Relaxed structures from a DFT study of randomly placed C atoms on N sites in Ta2N (P-3m1); 6.1 per 100 lattice sites, or 18% of the N sites

They can include metastable forms, forms that only their symmetry keeps from distorting, and reference structures, such as a clean host or a free molecule. Many lattices were held, and may come from another functional. Learned potentials proposed many of the starting structures, and made any amorphous part.

A periodic cell (12 C, 54 N and 132 Ta atoms), relaxed in PBEsol with the lattice free:
198
Lattice="6.177 -5.3327 9.6417 9.2553 10.688 0.0184 -7.7114 8.0321 9.6545" pbc="T T T"
Ta -0.01 1.775 1.224
Ta 4.625 4.455 1.231
Ta 6.163 7.13 1.236
Ta 7.704 9.793 1.24
Ta 1.543 0.897 3.6
Ta 4.626 0.907 3.61
Ta 0.008 3.571 3.603
Ta 3.092 3.576 3.605
Ta 6.179 3.58 3.613
Ta 1.553 6.246 3.606
Ta 4.635 6.254 3.611
Ta 7.714 6.254 3.61
Ta 3.094 8.919 3.614
Ta 6.176 8.921 3.613
Ta 9.257 8.915 3.612
Ta 4.637 11.585 3.616
Ta 7.719 11.589 3.614
N 3.08 0.011 4.825
N -1.532 2.676 4.824
C 1.548 2.678 4.827
N 4.625 2.681 4.829
N 7.714 2.681 4.832
N 0.011 5.346 4.829
N 3.089 5.35 4.832
N 6.171 5.354 4.834
N 9.253 5.355 4.832
N 1.552 8.021 4.835
N 4.633 8.022 4.836
N 7.714 8.022 4.837
N 10.795 8.02 4.839
N 3.09 10.697 4.84
N 6.176 10.695 4.84
N 9.258 10.698 4.839
N 4.63 13.368 4.842
Ta 1.538 -0.89 6.045
Ta 4.624 -0.889 6.044
Ta 0 1.786 6.044
Ta 6.172 1.79 6.049
Ta -1.537 4.456 6.046
Ta 0.007 7.127 6.049
Ta 3.087 1.785 6.052
Ta 1.55 4.457 6.053
Ta 4.628 4.455 6.058
Ta 7.712 4.458 6.056
Ta 3.092 7.132 6.058
Ta 6.169 7.122 6.059
Ta 9.251 7.125 6.063
Ta 12.329 7.126 6.055
Ta 1.551 9.8 6.056
Ta 4.632 9.798 6.057
Ta 7.714 9.791 6.058
Ta 3.089 12.472 6.061
Ta 6.171 12.468 6.058
Ta 4.629 15.145 6.068
Ta 3.093 -1.767 8.416
Ta 6.174 -1.764 8.424
Ta 1.556 0.904 8.423
Ta 4.643 0.904 8.425
Ta 7.723 0.915 8.427
Ta -3.077 3.577 8.422
Ta 0.012 3.58 8.428
Ta 3.105 3.576 8.433
Ta 6.185 3.583 8.428
Ta 9.265 3.583 8.429
Ta 12.344 3.582 8.434
Ta -1.533 6.246 8.425
Ta 4.641 6.249 8.432
Ta 7.726 6.247 8.434
Ta 10.805 6.247 8.431
Ta -4.631 6.253 8.427
Ta 1.561 6.253 8.434
Ta 13.885 6.25 8.44
Ta -3.084 8.924 8.436
Ta 0.009 8.926 8.433
Ta 3.097 8.928 8.436
Ta 6.182 8.916 8.436
Ta 9.268 8.917 8.436
Ta -1.545 11.603 8.434
Ta 1.547 11.602 8.436
Ta 4.636 11.596 8.436
Ta 7.72 11.587 8.438
Ta -0.002 14.275 8.449
Ta 3.086 14.275 8.448
N 4.628 -2.656 9.645
N 7.719 -2.659 9.647
C 3.093 0.01 9.648
N 6.172 0.015 9.65
C -1.536 2.686 9.65
N 9.259 0.014 9.651
N 1.551 2.678 9.651
N 4.637 2.679 9.653
N 7.72 2.684 9.654
N 10.8 2.685 9.655
C -3.083 5.362 9.651
N 0 5.359 9.655
N 3.095 5.364 9.655
N 6.181 5.352 9.656
N 9.263 5.356 9.658
N 12.342 5.357 9.66
N 15.423 5.359 9.661
N -4.625 8.032 9.654
N -1.54 8.036 9.656
C 1.55 8.032 9.66
N 4.637 8.031 9.661
N 7.72 8.028 9.66
N 10.808 8.027 9.66
C -3.086 10.706 9.66
C 0.001 10.705 9.663
N 3.086 10.702 9.664
C 6.175 10.7 9.662
N 9.262 10.702 9.663
N -1.547 13.372 9.663
N 1.538 13.373 9.665
N 4.636 13.373 9.666
N -0.006 16.05 9.669
N 3.088 16.048 9.67
Ta 4.632 -0.883 10.874
Ta 7.718 -0.88 10.869
Ta 0.011 1.787 10.868
Ta 3.098 1.79 10.872
Ta 6.176 1.789 10.881
Ta 9.257 1.793 10.879
Ta -1.542 4.469 10.88
Ta 1.551 4.466 10.871
Ta 4.639 4.46 10.877
Ta 7.718 4.456 10.882
Ta 10.801 4.458 10.883
Ta -6.183 7.134 10.874
Ta -3.101 7.144 10.881
Ta 0 7.142 10.878
Ta 3.097 7.131 10.881
Ta 6.186 7.127 10.879
Ta 9.262 7.121 10.883
Ta 12.342 7.131 10.889
Ta -4.638 9.815 10.882
Ta -1.546 9.814 10.892
Ta 1.546 9.809 10.895
Ta 4.632 9.802 10.887
Ta 7.717 9.802 10.883
Ta 10.806 9.798 10.886
Ta -0.007 12.488 10.891
Ta 3.075 12.483 10.886
Ta 6.167 12.483 10.888
Ta 1.533 15.156 10.888
Ta 4.622 15.156 10.895
Ta 3.097 -1.763 13.248
Ta 1.561 0.904 13.25
Ta 4.648 0.911 13.253
Ta 0.012 3.586 13.252
Ta 3.101 3.587 13.251
Ta 6.188 3.582 13.255
Ta -4.63 6.258 13.254
Ta -1.545 6.263 13.261
Ta 1.549 6.257 13.252
Ta 4.647 6.255 13.26
Ta 7.731 6.25 13.257
Ta 0.004 8.934 13.268
Ta 3.095 8.93 13.269
Ta 6.182 8.931 13.26
Ta 9.266 8.924 13.266
Ta 1.542 11.61 13.268
Ta 4.622 11.605 13.266
Ta 7.719 11.6 13.264
Ta 3.083 14.28 13.267
Ta 6.171 14.278 13.277
N 3.09 0.019 14.472
N -1.538 2.691 14.474
N 1.548 2.694 14.475
N 4.637 2.692 14.475
N -3.081 5.368 14.476
C 0.003 5.364 14.478
C 3.091 5.364 14.477
N 6.179 5.363 14.479
N -1.541 8.038 14.482
N 1.544 8.03 14.482
N 4.636 8.035 14.483
N 7.721 8.041 14.486
N 3.091 10.708 14.487
C 6.173 10.708 14.487
C 9.261 10.708 14.49
N 4.627 13.377 14.49
Ta -0.004 1.8 15.697
Ta 3.094 1.794 15.694
Ta -1.55 4.478 15.703
Ta 1.545 4.472 15.704
Ta 4.639 4.468 15.698
Ta -0.004 7.147 15.704
Ta 3.083 7.143 15.703
Ta 6.176 7.139 15.702
Ta 1.539 9.822 15.708
Ta 4.626 9.813 15.713
Ta 7.717 9.813 15.716
Ta 3.081 12.486 15.711
Ta 6.165 12.484 15.716
Ta 0.001 3.597 18.082
Ta 1.543 6.27 18.083
Ta 3.085 8.946 18.087
Ta 7.712 11.613 18.094

A periodic cell (12 C, 54 N and 132 Ta atoms), relaxed in PBEsol with the lattice free:
198
Lattice="10.7966 8.0079 0.0036 -4.6319 8.0194 9.6569 7.7196 -8.0133 9.6508" pbc="T T T"
Ta 3.083 1.77 1.227
Ta 4.629 4.447 1.229
Ta 7.715 4.445 1.231
Ta 9.262 7.118 1.228
Ta 3.083 -1.777 3.599
Ta 1.538 0.888 3.603
Ta 4.623 0.887 3.608
Ta 7.713 0.892 3.604
Ta -0.001 3.561 3.599
Ta 3.082 3.559 3.601
Ta 6.165 3.563 3.61
Ta 9.255 3.56 3.606
Ta 4.625 6.239 3.602
Ta 7.713 6.235 3.605
Ta 10.794 6.229 3.605
Ta 9.254 8.903 3.601
N 4.633 -2.669 4.824
N 3.084 0 4.826
N 6.182 0 4.828
C 9.26 -0.002 4.827
N 1.544 2.674 4.827
N 4.627 2.677 4.828
N 7.72 2.668 4.83
N 10.801 2.659 4.827
N 0.002 5.345 4.827
C 3.084 5.342 4.827
N 6.169 5.349 4.832
N 9.254 5.344 4.829
N 12.343 5.337 4.826
N 4.626 8.01 4.832
C 7.711 8.014 4.832
N 10.794 8.011 4.831
N 9.254 10.677 4.831
Ta 4.633 -0.891 6.044
Ta 3.091 1.78 6.048
Ta 10.806 4.447 6.045
Ta 13.891 4.449 6.05
Ta 7.72 4.455 6.05
Ta 6.173 -3.565 6.054
Ta 7.713 -0.891 6.059
Ta 0.003 1.779 6.052
Ta 6.18 1.778 6.051
Ta 9.261 1.777 6.056
Ta 12.347 1.771 6.053
Ta 1.541 4.449 6.053
Ta 4.632 4.445 6.055
Ta -1.545 4.45 6.055
Ta -0.001 7.116 6.055
Ta 3.085 7.117 6.059
Ta 6.173 7.122 6.064
Ta 9.258 7.121 6.054
Ta 12.348 7.116 6.053
Ta 4.629 9.795 6.056
Ta 7.712 9.795 6.058
Ta 7.711 -4.454 8.427
Ta 3.088 -1.776 8.424
Ta 6.171 -1.785 8.43
Ta 9.252 -1.782 8.438
Ta 12.346 -1.783 8.433
Ta 1.541 0.896 8.424
Ta 4.631 0.893 8.423
Ta 7.713 0.891 8.43
Ta 10.8 0.886 8.433
Ta 13.889 0.885 8.433
Ta 16.969 0.882 8.431
Ta -0.013 3.569 8.429
Ta 3.08 3.567 8.429
Ta 6.172 3.562 8.428
Ta 9.26 3.565 8.43
Ta 12.346 3.559 8.427
Ta 15.429 3.556 8.428
Ta -1.555 6.237 8.433
Ta 1.532 6.236 8.437
Ta 4.624 6.231 8.443
Ta 7.708 6.24 8.434
Ta 10.799 6.233 8.43
Ta -0.005 8.907 8.432
Ta 3.079 8.911 8.433
Ta 6.16 8.908 8.434
Ta 9.248 8.908 8.434
Ta 4.625 11.58 8.426
Ta 7.703 11.583 8.438
Ta 6.162 14.252 8.431
N 9.268 -5.347 9.649
N 6.178 -5.344 9.651
N 4.626 -2.674 9.654
N 7.713 -2.674 9.651
N 10.807 -2.679 9.652
N 13.89 -2.682 9.654
N 3.083 0.002 9.653
N 6.166 0.003 9.652
N 9.263 0.003 9.654
N 12.346 0 9.656
N 15.433 -0.006 9.656
N 1.542 2.672 9.652
C 4.627 2.67 9.652
N 7.718 2.672 9.654
C 10.801 2.672 9.658
N 13.882 2.672 9.656
N -0.006 5.349 9.656
N 3.081 5.341 9.657
N 6.171 5.337 9.656
N 9.266 5.343 9.659
C 12.345 5.341 9.659
N -4.631 8.018 9.657
N -1.546 8.021 9.656
N 1.538 8.025 9.658
N 4.622 8.022 9.658
N 7.715 8.014 9.658
C 10.8 8.014 9.659
C -0.006 10.688 9.656
C 3.079 10.689 9.658
N 6.158 10.689 9.659
N 9.256 10.684 9.659
N 4.623 13.35 9.662
N 7.705 13.358 9.66
Ta 7.723 -6.236 10.875
Ta 6.183 -3.566 10.879
Ta 9.264 -3.569 10.871
Ta 4.635 -0.895 10.879
Ta 7.715 -0.897 10.871
Ta 10.805 -0.894 10.874
Ta 13.896 -0.893 10.873
Ta 3.086 1.783 10.881
Ta 6.169 1.777 10.875
Ta 9.26 1.773 10.882
Ta 12.349 1.778 10.879
Ta 15.441 1.773 10.879
Ta 7.714 4.445 10.879
Ta 13.893 4.442 10.888
Ta -1.545 4.461 10.882
Ta 1.541 4.46 10.878
Ta 4.628 4.45 10.877
Ta 10.802 4.452 10.891
Ta -3.089 7.124 10.884
Ta -0.004 7.124 10.883
Ta 3.084 7.126 10.88
Ta 6.171 7.122 10.875
Ta 9.258 7.125 10.884
Ta 12.346 7.123 10.891
Ta 1.535 9.795 10.887
Ta 4.628 9.796 10.882
Ta 7.718 9.798 10.878
Ta 10.799 9.799 10.885
Ta 6.169 12.465 10.891
Ta 6.17 -1.782 13.25
Ta 9.257 -1.782 13.246
Ta 1.541 0.902 13.265
Ta 4.62 0.893 13.253
Ta 7.708 0.89 13.258
Ta 10.798 0.891 13.256
Ta 13.892 0.895 13.255
Ta -0.006 3.578 13.259
Ta 3.077 3.569 13.255
Ta 6.164 3.562 13.256
Ta 9.255 3.56 13.262
Ta 12.343 3.567 13.266
Ta 15.432 3.557 13.259
Ta 1.538 6.246 13.252
Ta 4.623 6.241 13.254
Ta 7.709 6.234 13.256
Ta 10.795 6.239 13.269
Ta 13.883 6.23 13.266
Ta 6.172 8.908 13.255
Ta 9.255 8.909 13.258
Ta 7.711 11.58 13.258
N 4.637 -2.668 14.479
N 3.089 0.01 14.484
N 6.171 0.003 14.479
C 9.26 -0.004 14.479
N 1.545 2.682 14.483
C 4.624 2.675 14.481
N 7.709 2.667 14.48
N 10.797 2.667 14.482
N 13.89 2.665 14.484
N 6.164 5.347 14.482
N 9.251 5.348 14.484
N 12.345 5.344 14.487
N 3.085 5.351 14.482
C 7.712 8.011 14.486
N 10.79 8.018 14.49
N 9.253 10.682 14.485
Ta 4.632 -0.889 15.708
Ta 3.086 1.785 15.709
Ta 6.172 1.78 15.705
Ta 9.261 1.781 15.702
Ta 4.621 4.454 15.708
Ta 7.712 4.451 15.703
Ta 10.807 4.454 15.701
Ta 13.893 4.454 15.705
Ta 6.17 7.12 15.713
Ta 9.261 7.119 15.716
Ta 12.347 7.121 15.711
Ta 10.795 9.795 15.715
Ta 4.626 0.894 18.08
Ta 6.166 3.567 18.08
Ta 9.256 3.572 18.08
Ta 10.805 6.236 18.087

A periodic cell (12 C, 54 N and 132 Ta atoms), relaxed in PBEsol with the lattice free:
198
Lattice="-6.1592 5.3474 9.6454 -10.8019 -8.01 -4.8429 3.1026 -10.6806 9.6519" pbc="T T T"
Ta -10.796 -9.788 -1.244
Ta -12.336 -7.117 -1.244
Ta -9.257 -7.115 -1.245
Ta -7.712 -4.448 -1.237
Ta -4.62 -4.449 -1.232
C -9.253 -10.679 -0.016
N -10.794 -8.011 -0.017
N -7.709 -8.011 -0.012
N -12.344 -5.335 -0.016
N -9.251 -5.338 -0.015
C -6.169 -5.337 -0.009
N -4.629 -2.663 -0.006
Ta -7.72 -11.577 1.216
Ta -9.264 -8.901 1.214
Ta -6.173 -8.899 1.22
Ta -10.808 -6.229 1.207
Ta -7.719 -6.223 1.217
Ta -4.627 -6.221 1.224
Ta -9.262 -3.56 1.211
Ta -6.178 -3.552 1.222
Ta -3.084 -3.556 1.224
Ta -4.63 -0.887 1.225
Ta -1.544 -0.89 1.224
Ta -7.692 -15.127 3.579
Ta -9.245 -12.459 3.588
Ta -6.155 -12.46 3.593
Ta -10.782 -9.784 3.584
Ta -7.7 -9.789 3.593
Ta -4.612 -9.787 3.6
Ta -12.323 -7.115 3.578
Ta -9.24 -7.118 3.59
Ta -6.158 -7.113 3.599
Ta -3.069 -7.118 3.601
Ta -13.868 -4.444 3.582
Ta -10.782 -4.448 3.583
Ta -7.697 -4.442 3.591
Ta -4.612 -4.441 3.599
Ta -1.53 -4.449 3.593
Ta -9.246 -1.774 3.585
Ta -6.158 -1.771 3.6
Ta -3.074 -1.777 3.6
Ta -4.617 0.892 3.6
N -6.161 -16.014 4.811
C -7.702 -13.351 4.812
N -4.619 -13.353 4.816
N -9.244 -10.682 4.811
N -6.162 -10.684 4.817
N -3.075 -10.682 4.821
N -10.789 -8.01 4.808
N -7.707 -8.007 4.814
N -4.62 -8.009 4.819
N -1.533 -8.008 4.823
N -15.415 -5.333 4.804
N -12.329 -5.335 4.805
N -9.247 -5.331 4.809
N -6.161 -5.334 4.816
N -3.075 -5.338 4.82
N 0.006 -5.337 4.825
N -13.875 -2.661 4.804
C -10.789 -2.664 4.807
N -7.71 -2.661 4.813
N -4.619 -2.662 4.819
N -1.531 -2.669 4.822
N -9.25 0.002 4.813
N -6.164 0.009 4.82
N -3.078 0.005 4.823
Ta -7.707 -16.908 6.038
Ta -9.248 -14.237 6.034
Ta -6.164 -14.239 6.04
Ta -10.789 -11.569 6.031
Ta -7.703 -11.567 6.038
Ta -4.62 -11.573 6.041
Ta -1.536 -11.574 6.041
Ta -12.336 -8.902 6.03
Ta -9.254 -8.9 6.034
Ta -6.17 -8.897 6.034
Ta -3.083 -8.9 6.038
Ta 0.007 -8.9 6.042
Ta -13.878 -6.225 6.025
Ta -10.792 -6.23 6.027
Ta -7.707 -6.229 6.034
Ta -4.625 -6.23 6.039
Ta -15.426 -3.55 6.025
Ta -12.338 -3.555 6.021
Ta -9.248 -3.553 6.031
Ta -6.161 -3.554 6.033
Ta -3.083 -3.558 6.041
Ta -13.885 -0.885 6.029
Ta -10.796 -0.883 6.034
Ta -7.71 -0.882 6.038
Ta -4.624 -0.885 6.043
Ta -1.542 -0.886 6.047
Ta -6.171 1.782 6.048
Ta -1.544 -6.233 6.051
Ta 1.541 -6.235 6.05
Ta -0.007 -3.561 6.051
Ta -3.087 1.782 6.054
Ta -10.779 -15.128 8.409
Ta -7.696 -15.128 8.411
Ta -12.319 -12.458 8.404
Ta -9.234 -12.458 8.411
Ta -6.148 -12.455 8.414
Ta -3.062 -12.458 8.413
Ta 0.025 -12.458 8.418
Ta -13.867 -9.788 8.406
Ta -10.778 -9.793 8.406
Ta -7.694 -9.789 8.414
Ta -4.609 -9.788 8.409
Ta -1.521 -9.786 8.414
Ta 1.57 -9.792 8.419
Ta -15.409 -7.112 8.404
Ta -12.324 -7.119 8.403
Ta -9.234 -7.12 8.407
Ta -6.149 -7.118 8.411
Ta -3.062 -7.119 8.416
Ta 0.025 -7.116 8.419
Ta -13.872 -4.443 8.404
Ta -10.779 -4.447 8.402
Ta -7.686 -4.443 8.411
Ta -4.601 -4.446 8.413
Ta -1.524 -4.447 8.425
Ta -12.327 -1.769 8.405
Ta -9.237 -1.767 8.412
Ta -6.145 -1.77 8.412
Ta -3.061 -1.771 8.417
Ta -7.687 0.901 8.416
Ta -4.605 0.899 8.419
Ta -6.152 3.565 8.422
C -10.783 -13.348 9.634
N -7.701 -13.349 9.637
N -4.607 -13.348 9.641
N -12.323 -10.677 9.63
N -9.242 -10.677 9.636
N -6.148 -10.677 9.638
C -3.067 -10.676 9.642
C 0.018 -10.678 9.647
N -13.869 -7.998 9.631
N -10.782 -8 9.634
N -7.696 -8 9.639
N -4.61 -8.008 9.644
N -1.524 -8.014 9.646
N 1.559 -8.009 9.648
C -12.326 -5.336 9.634
C -9.238 -5.336 9.638
C -6.151 -5.338 9.642
N -3.074 -5.337 9.645
N 0.016 -5.342 9.65
C -10.782 -2.662 9.638
N -7.695 -2.668 9.641
C -4.612 -2.664 9.644
N -1.533 -2.668 9.648
N -9.246 0.005 9.641
N -6.154 0.003 9.643
N -3.071 0.001 9.646
N -7.703 2.68 9.642
N 3.098 -10.678 9.652
Ta -9.244 -14.238 10.862
Ta -10.79 -11.565 10.858
Ta -7.706 -11.568 10.86
Ta -4.618 -11.564 10.866
Ta -12.333 -8.898 10.855
Ta -9.245 -8.9 10.865
Ta -6.155 -8.902 10.869
Ta -3.07 -8.899 10.874
Ta 0.012 -8.904 10.875
Ta -10.785 -6.228 10.865
Ta -7.694 -6.236 10.873
Ta -4.612 -6.226 10.875
Ta -1.53 -6.228 10.873
Ta -9.242 -3.556 10.87
Ta -6.157 -3.555 10.873
Ta -3.075 -3.557 10.872
Ta -7.699 -0.877 10.87
Ta -4.615 -0.882 10.873
Ta -6.16 1.787 10.868
Ta -12.308 -12.453 13.231
Ta -9.227 -12.451 13.233
Ta -10.77 -9.777 13.232
Ta -7.682 -9.784 13.235
Ta -4.596 -9.782 13.244
Ta -9.222 -7.116 13.247
Ta -6.136 -7.119 13.247
Ta -3.054 -7.115 13.25
Ta -4.604 -4.446 13.25
Ta -6.149 -1.774 13.247
Ta -7.687 -4.447 13.252
N -9.23 -10.677 14.459
N -7.688 -8.008 14.465
N -4.601 -8.008 14.471
N -1.517 -8.003 14.477
N -6.145 -5.337 14.469
N -3.058 -5.338 14.472
N -4.608 -2.662 14.47
Ta -9.234 -8.896 15.685
Ta -6.147 -8.894 15.688
Ta -4.614 -6.226 15.693
Ta -1.528 -6.227 15.703
Ta -3.069 -3.558 15.691
